Relaxed surfaces of V3Sc3Cr2Co4O16 (P2)

Miller indices refer to the conventional cell with roughly a = 6.0 Å, b = 6.0 Å, c = 8.5 Å, beta = 89.6°. A slab's termination, or an adsorbate's site, needn't be the most stable one. Unless it was free, the lattice is the bulk crystal's, which may come from another functional.

A (001) slab (8 Co, 4 Cr, 32 O, 6 Sc and 6 V atoms), relaxed in r2SCAN with the first 28 atoms held:
56
Lattice="5.9975 0 0 0 6.0089 0 0 0 30.8771" pbc="T T F"
Co 4.605 4.524 11.684
O 1.655 2.906 12.65
O 1.642 0.204 12.74
O 4.623 0.204 12.745
Cr 3.133 1.541 12.742
V 0.134 1.567 12.742
O 4.611 2.906 12.835
Co 1.661 4.524 13.801
O 3.238 1.556 14.715
Sc 4.623 0.004 14.834
O 0.056 1.549 14.765
V 4.647 2.989 14.819
O 0.034 4.46 14.886
O 3.244 4.444 14.973
Co 1.682 1.487 15.904
O 4.628 3.054 16.822
O 4.641 5.845 16.929
Sc 0.201 4.437 16.969
Cr 3.2 4.455 16.969
O 1.759 5.845 17.01
O 1.772 3.054 17.117
Co 4.718 1.487 18.035
O 3.156 4.444 18.966
Sc 1.777 0.004 19.105
V 1.753 2.989 19.12
O 0.368 4.46 19.053
O 0.346 1.549 19.174
O 3.162 1.556 19.224
Co 1.738 1.454 8.125
O 4.513 3.121 8.408
Sc 5.98 4.448 8.537
O 1.653 5.708 8.46
O 4.534 5.818 8.534
O 1.673 3.181 8.592
Cr 3.181 4.469 8.639
Co 4.576 1.504 9.466
O 3.003 4.449 10.542
O 0.242 4.441 10.58
Sc 1.619 0.032 10.659
O 0.183 1.546 10.743
V 1.605 2.986 10.664
O 3.015 1.577 10.763
Co 4.733 4.589 20.106
O 1.788 2.928 21.117
O 1.798 0.211 21.196
O 4.781 0.235 21.187
Cr 3.266 1.545 21.209
V 0.308 1.626 21.225
O 4.726 2.935 21.159
Co 1.8 4.534 22.334
V 4.801 3.111 23.022
O 0.107 1.625 23.105
O 3.531 1.628 23.131
Sc 4.789 0.031 23.221
O 0.126 4.437 23.257
O 3.51 4.415 23.269

A (001) slab (8 Co, 4 Cr, 32 O, 6 Sc and 6 V atoms), relaxed in r2SCAN with the first 28 atoms held:
56
Lattice="5.9975 0 0 0 6.0089 0 0 0 30.8947" pbc="T T F"
O 3.022 4.444 11.701
Sc 1.643 0.004 11.841
O 0.234 4.46 11.789
O 0.212 1.549 11.909
V 1.619 2.989 11.856
O 3.028 1.556 11.959
Co 4.605 4.524 12.873
O 1.655 2.906 13.839
O 1.642 0.204 13.929
O 4.623 0.204 13.935
Cr 3.133 1.541 13.932
V 0.134 1.567 13.932
O 4.611 2.906 14.024
Co 1.661 4.524 14.99
O 3.238 1.556 15.904
Sc 4.623 0.004 16.023
O 0.056 1.549 15.954
V 4.647 2.989 16.008
O 0.034 4.46 16.075
O 3.244 4.444 16.162
Co 1.682 1.487 17.094
O 4.628 3.054 18.011
O 4.641 5.845 18.118
Sc 0.201 4.437 18.159
Cr 3.2 4.455 18.159
O 1.759 5.845 18.2
O 1.772 3.054 18.307
Co 4.718 1.487 19.224
O 3.21 1.618 7.469
O 5.706 4.285 7.591
Sc 4.451 5.985 7.617
O 5.816 1.511 7.668
V 4.47 2.921 7.783
O 3.18 4.378 7.8
Co 1.534 1.525 8.539
O 4.489 3.054 9.641
Sc 0.146 4.457 9.637
Cr 3.071 4.475 9.724
O 4.526 5.841 9.653
O 1.637 5.872 9.726
O 1.648 3.054 9.856
Co 4.605 1.451 10.805
O 3.177 4.431 20.146
O 0.338 4.502 20.243
O 0.366 1.552 20.321
V 1.747 3.012 20.324
Sc 1.805 5.979 20.298
O 3.173 1.557 20.441
Co 4.739 4.538 21.465
V 0.148 1.594 22.227
Cr 3.361 1.561 22.331
O 4.781 0.27 22.363
O 1.804 2.848 22.377
O 1.746 0.377 22.481
O 4.787 2.87 22.475
Co 1.856 4.607 22.782

A (110) slab (12 Co, 6 Cr, 48 O, 9 Sc and 9 V atoms), relaxed in r2SCAN with the first 30 atoms held:
84
Lattice="8.4554 0 0 0.0951 8.4893 0 0 0 27.6172" pbc="T T F"
Co 7.563 4.204 11.695
Co 3.376 8.477 11.678
O 4.352 3.235 12.594
O 2.331 5.221 12.623
O 6.624 0.948 12.737
Sc 2.257 3.127 12.724
Sc 4.418 5.331 12.702
O 0.122 7.49 12.697
Cr 0.143 1.01 12.778
O 2.116 1.052 12.841
O 6.504 5.41 12.813
O 4.591 7.419 12.835
V 6.593 7.428 12.753
O 0.169 3.01 12.889
Co 5.459 2.109 13.803
Co 1.273 6.336 13.832
V 2.243 1.031 14.85
O 0.258 1.087 14.787
O 2.211 3.044 14.829
O 4.483 5.435 14.798
Cr 4.465 7.437 14.837
O 6.461 7.391 14.775
O 4.245 0.95 14.859
V 0.19 3.11 14.919
Sc 6.578 5.305 14.906
O 2.47 7.498 14.882
O 6.624 3.2 14.985
O 0.211 5.14 15.023
Co 3.376 4.224 15.923
Co 7.658 8.44 15.939
Co 7.473 0.001 8.136
O 2.253 0.911 8.341
O 6.394 1.42 8.412
O 4.372 7.589 8.419
Sc 4.21 1.146 8.485
O 6.618 5.136 8.467
O 0.242 7.141 8.54
Sc 2.369 7.364 8.54
O 8.4 3.259 8.623
O 4.579 3.166 8.664
V 6.466 3.367 8.697
Cr 0.139 5.145 8.682
O 2.048 5.316 8.656
Co 1.177 2.053 9.465
Co 5.449 6.396 9.453
O 4.399 1.189 10.53
O 2.357 3.224 10.634
Cr 4.325 3.191 10.59
O 6.347 3.175 10.558
O 4.234 5.207 10.609
V 2.271 5.267 10.566
O 0.228 5.366 10.582
O 2.208 7.327 10.567
Sc 6.488 1.039 10.655
V 0.21 7.36 10.674
O 0.109 0.888 10.782
O 6.637 7.436 10.753
O 4.458 7.461 16.817
O 2.329 0.965 16.877
O 0.184 3.241 16.939
Sc 4.405 1.063 16.951
V 6.607 3.189 17.03
Cr 0.249 5.222 17.007
O 6.714 5.155 16.992
Sc 2.367 7.384 16.983
O 6.509 1.169 17.07
O 4.533 3.156 17.072
O 2.228 5.281 17.072
O 0.269 7.223 17.063
Co 5.519 6.362 18.142
Co 1.288 2.048 18.166
O 6.374 3.095 18.932
Cr 4.423 3.269 18.965
V 2.363 5.117 18.983
O 0.499 5.445 19.021
V 0.166 7.323 19.008
Sc 6.673 1.07 19.093
O 2.46 3.266 19.138
O 4.239 5.197 19.064
O 2.254 7.185 19.107
O 0.214 0.718 19.164
O 4.57 1.29 19.153
O 6.769 7.47 19.157
Co 3.471 8.464 19.488

A (101) slab (12 Co, 6 Cr, 48 O, 9 Sc and 9 V atoms), relaxed in r2SCAN with the first 34 atoms held:
84
Lattice="6.0089 0 0 0 10.2886 0 0 0 29.6848" pbc="T T F"
Co 1.487 1.736 11.769
Co 4.524 6.87 11.772
Sc 4.437 0.017 12.378
Cr 1.541 5.162 12.378
Co 4.524 3.453 12.985
Co 1.487 8.587 12.988
O 0.204 4.314 13.605
O 2.906 4.395 13.646
O 1.556 6.723 13.588
O 4.46 1.635 13.703
O 4.444 6.931 13.741
O 5.845 9.452 13.682
O 1.549 1.746 13.754
O 3.054 9.532 13.753
V 1.567 3.453 14.842
Sc 0.004 6.031 14.795
V 2.989 6.005 14.805
Cr 4.455 8.597 14.842
Sc 0.004 0.874 14.89
V 2.989 0.9 14.879
O 1.549 5.159 15.931
O 3.054 7.662 15.931
O 4.444 10.263 15.944
O 2.906 2.51 16.039
O 4.46 5.271 15.982
O 5.845 7.742 16.003
O 1.556 0.183 16.096
O 0.204 2.591 16.08
Co 4.524 3.452 16.7
Co 1.487 8.607 16.697
Cr 1.541 1.744 17.307
Sc 4.437 6.888 17.307
Co 4.524 0.035 17.913
Co 1.487 5.169 17.916
Cr 1.513 8.522 7.494
Co 1.49 1.716 8.636
Co 4.555 6.88 8.559
O 0.201 7.751 8.636
O 1.586 10.113 8.605
O 2.944 7.755 8.695
O 4.383 0.038 8.936
O 5.881 2.483 8.858
O 4.397 5.118 8.942
O 3.026 2.689 8.979
O 1.581 5.192 8.961
Cr 4.449 1.748 9.921
Sc 6.007 4.244 9.87
V 3.014 4.308 9.887
V 1.587 6.84 9.948
V 3.02 9.427 9.876
Sc 5.988 9.502 9.857
O 3.048 0.808 11.048
O 4.445 3.426 11.02
O 1.555 8.588 10.967
O 4.452 8.685 11.028
O 5.851 0.854 11.107
O 1.593 3.618 11.152
O 2.915 5.919 11.155
O 0.227 6.021 11.159
O 0.206 0.913 18.531
O 2.919 1.003 18.526
O 1.537 3.307 18.537
O 5.847 6.029 18.607
O 3.058 6.101 18.635
O 4.416 8.482 18.624
O 4.453 3.476 18.693
O 1.559 8.616 18.696
V 2.978 2.53 19.725
Sc 0.029 2.592 19.74
Cr 4.437 5.216 19.7
V 1.597 0.038 19.822
Sc 0 7.787 19.902
V 2.962 7.753 19.884
O 1.563 1.738 20.774
O 3.031 4.272 20.839
O 4.384 6.853 20.76
O 1.629 6.963 20.848
O 2.993 9.428 20.755
O 0.137 9.586 20.853
Co 4.556 0.083 21.105
O 5.737 4.34 21.052
O 4.438 1.955 21.166
Co 1.428 5.167 21.336
Sc 4.295 3.626 22.126

A (102) slab (12 Co, 6 Cr, 48 O, 9 Sc and 9 V atoms), relaxed in r2SCAN with the first 37 atoms held:
84
Lattice="6.0089 0 0 0 14.5657 0 0 0 26.0592" pbc="T T F"
O 4.46 1.24 10.885
Cr 4.455 4.755 10.939
Co 4.524 10.225 10.931
Cr 1.541 12.038 10.939
Co 4.524 13.851 10.946
O 4.46 8.27 10.992
O 1.549 8.358 11.078
O 3.054 3.506 11.647
O 5.845 3.558 11.742
O 0.204 10.826 11.806
Sc 0.004 7.153 11.852
V 2.989 7.181 11.85
O 2.906 10.888 11.872
O 4.444 5.95 12.539
O 1.556 13.097 12.606
Co 1.487 0.489 12.671
Sc 4.437 2.313 12.679
Co 1.487 4.137 12.687
V 1.567 9.596 12.679
O 1.556 6.094 12.753
O 4.444 13.242 12.819
O 2.906 8.304 13.487
Sc 0.004 12.038 13.507
V 2.989 12.01 13.508
O 5.845 1.068 13.617
O 0.204 8.366 13.552
O 3.054 1.12 13.711
O 1.549 10.833 14.281
Co 4.524 5.341 14.412
Cr 1.541 7.154 14.42
Co 4.524 8.967 14.427
O 4.46 10.921 14.366
Cr 4.455 14.437 14.42
O 4.46 3.387 14.473
O 1.549 3.475 14.559
O 3.054 13.188 15.128
O 5.845 13.24 15.223
Cr 1.495 2.25 7.47
O 4.48 12.979 7.472
O 1.582 13.088 7.733
Co 4.537 0.214 7.818
O 0.146 1.1 8.267
O 2.976 1.11 8.316
O 0.015 8.216 8.25
Sc 5.991 12.011 8.418
V 3.081 12.077 8.452
O 1.558 3.393 9.067
O 4.422 10.89 9.107
V 1.609 14.437 9.149
Sc 4.627 7.333 9.207
O 1.587 10.918 9.27
O 4.401 3.501 9.428
Co 1.097 9.088 9.369
Co 1.556 5.204 9.675
V 3.012 2.322 10.006
Sc 5.975 2.347 9.999
O 5.814 5.973 10.099
O 3.139 6.076 10.124
O 0.202 13.218 10.055
O 2.907 13.16 10.056
O 1.552 1.137 10.739
O 0.22 5.93 15.222
V 2.983 2.281 15.383
Sc 5.999 2.283 15.435
O 2.904 6.041 15.357
Co 1.46 14.043 15.652
O 4.407 1.113 15.925
O 1.62 1.239 16.106
O 1.48 8.198 16.134
Sc 4.44 11.947 16.129
V 1.684 4.602 16.184
Co 1.323 10.182 16.182
O 4.445 8.323 16.305
O 3.026 3.61 16.864
O 0.181 3.717 16.885
Sc 5.973 6.949 16.886
O 2.963 10.856 17.002
O 5.672 10.693 17.112
V 2.927 7.175 17.214
Co 4.603 4.313 17.574
O 1.579 5.957 17.613
Cr 4.159 9.633 17.593
O 4.392 6.12 17.839
O 2.978 8.384 18.419

A (001) slab (16 Co, 8 Cr, 64 O, 12 Sc and 12 V atoms), relaxed in r2SCAN:
112
Lattice="5.9975 0 0 0 12.0178 0 0 0 32.1044" pbc="T T F"
O 4.534 3.129 7.443
Sc 0.09 4.462 7.631
O 1.673 5.729 7.679
O 4.533 5.804 7.665
Cr 3.136 4.447 7.766
O 1.673 3.122 7.854
Co 4.58 1.992 8.873
Co 4.608 7.137 8.927
V 1.605 2.974 9.727
O 3.034 4.448 9.671
O 0.262 4.451 9.707
Sc 1.655 6.05 9.686
O 0.268 10.431 9.718
O 2.928 10.457 9.714
O 0.173 1.509 9.793
O 2.991 1.528 9.83
O 0.238 7.604 9.83
O 3 7.648 9.83
Sc 1.593 11.969 9.8
V 1.608 9.128 9.879
Co 4.604 10.531 10.726
Co 4.633 4.525 10.805
O 1.646 0.181 11.8
O 4.624 0.219 11.823
Cr 3.115 1.54 11.829
V 0.12 1.586 11.821
O 1.628 2.882 11.755
O 1.682 6.196 11.801
O 4.647 6.229 11.819
Cr 3.141 7.55 11.839
V 0.154 7.594 11.84
O 1.665 8.891 11.81
O 4.556 2.911 11.923
O 4.581 8.928 11.921
Co 1.669 4.528 12.869
Co 1.675 10.538 12.914
O 3.226 1.529 13.786
O 0.047 1.551 13.826
O 3.247 7.541 13.793
O 0.061 7.559 13.845
V 4.653 2.981 13.906
Sc 4.622 5.995 13.922
V 4.674 8.988 13.9
Sc 4.616 12.005 13.912
O 3.257 4.42 14.048
O 0.047 4.474 13.961
O 0.051 10.492 13.973
O 3.266 10.422 14.061
Co 1.682 1.466 14.98
Co 1.7 7.473 14.984
O 4.631 3.038 15.923
O 4.634 9.048 15.932
Sc 0.205 4.414 16.047
Cr 3.196 4.43 16.048
O 4.636 5.831 16.008
O 4.634 11.841 16.009
O 1.765 5.832 16.096
Sc 0.197 10.423 16.058
Cr 3.203 10.439 16.056
O 1.764 11.84 16.096
O 1.766 3.039 16.172
O 1.769 9.047 16.182
Co 4.699 1.465 17.12
Co 4.717 7.475 17.125
O 3.134 4.413 18.044
O 0.352 4.483 18.132
O 3.143 10.429 18.056
O 0.356 10.483 18.143
V 1.726 2.979 18.204
Sc 1.784 5.996 18.193
V 1.747 8.99 18.199
Sc 1.778 12.004 18.183
O 0.341 1.55 18.259
O 3.153 1.532 18.312
O 3.173 7.538 18.319
O 0.355 7.56 18.278
Co 4.725 4.529 19.191
Co 4.731 10.537 19.235
O 1.818 2.919 20.184
O 1.844 8.92 20.181
O 1.753 0.22 20.286
O 4.717 0.187 20.304
Cr 3.259 1.541 20.266
V 0.248 1.585 20.264
O 4.734 2.882 20.294
O 1.776 6.228 20.281
O 4.753 6.19 20.305
Cr 3.285 7.549 20.275
V 0.282 7.595 20.284
O 4.772 8.891 20.35
Co 1.767 10.534 21.299
Co 1.796 4.522 21.378
V 4.792 3.119 22.225
O 0.164 1.595 22.274
O 3.399 1.639 22.274
Sc 4.806 5.96 22.304
O 0.229 7.518 22.312
O 3.409 7.537 22.275
Sc 4.745 0.041 22.419
O 0.134 4.422 22.386
O 3.472 4.448 22.39
V 4.795 8.983 22.377
O 0.14 10.46 22.397
O 3.366 10.457 22.433
Co 1.792 1.128 23.178
Co 1.82 8.001 23.232
O 4.727 9.131 24.25
Cr 3.264 10.456 24.339
O 4.726 11.738 24.426
O 1.866 11.813 24.44
Sc 0.312 10.47 24.474
O 1.865 9.138 24.662
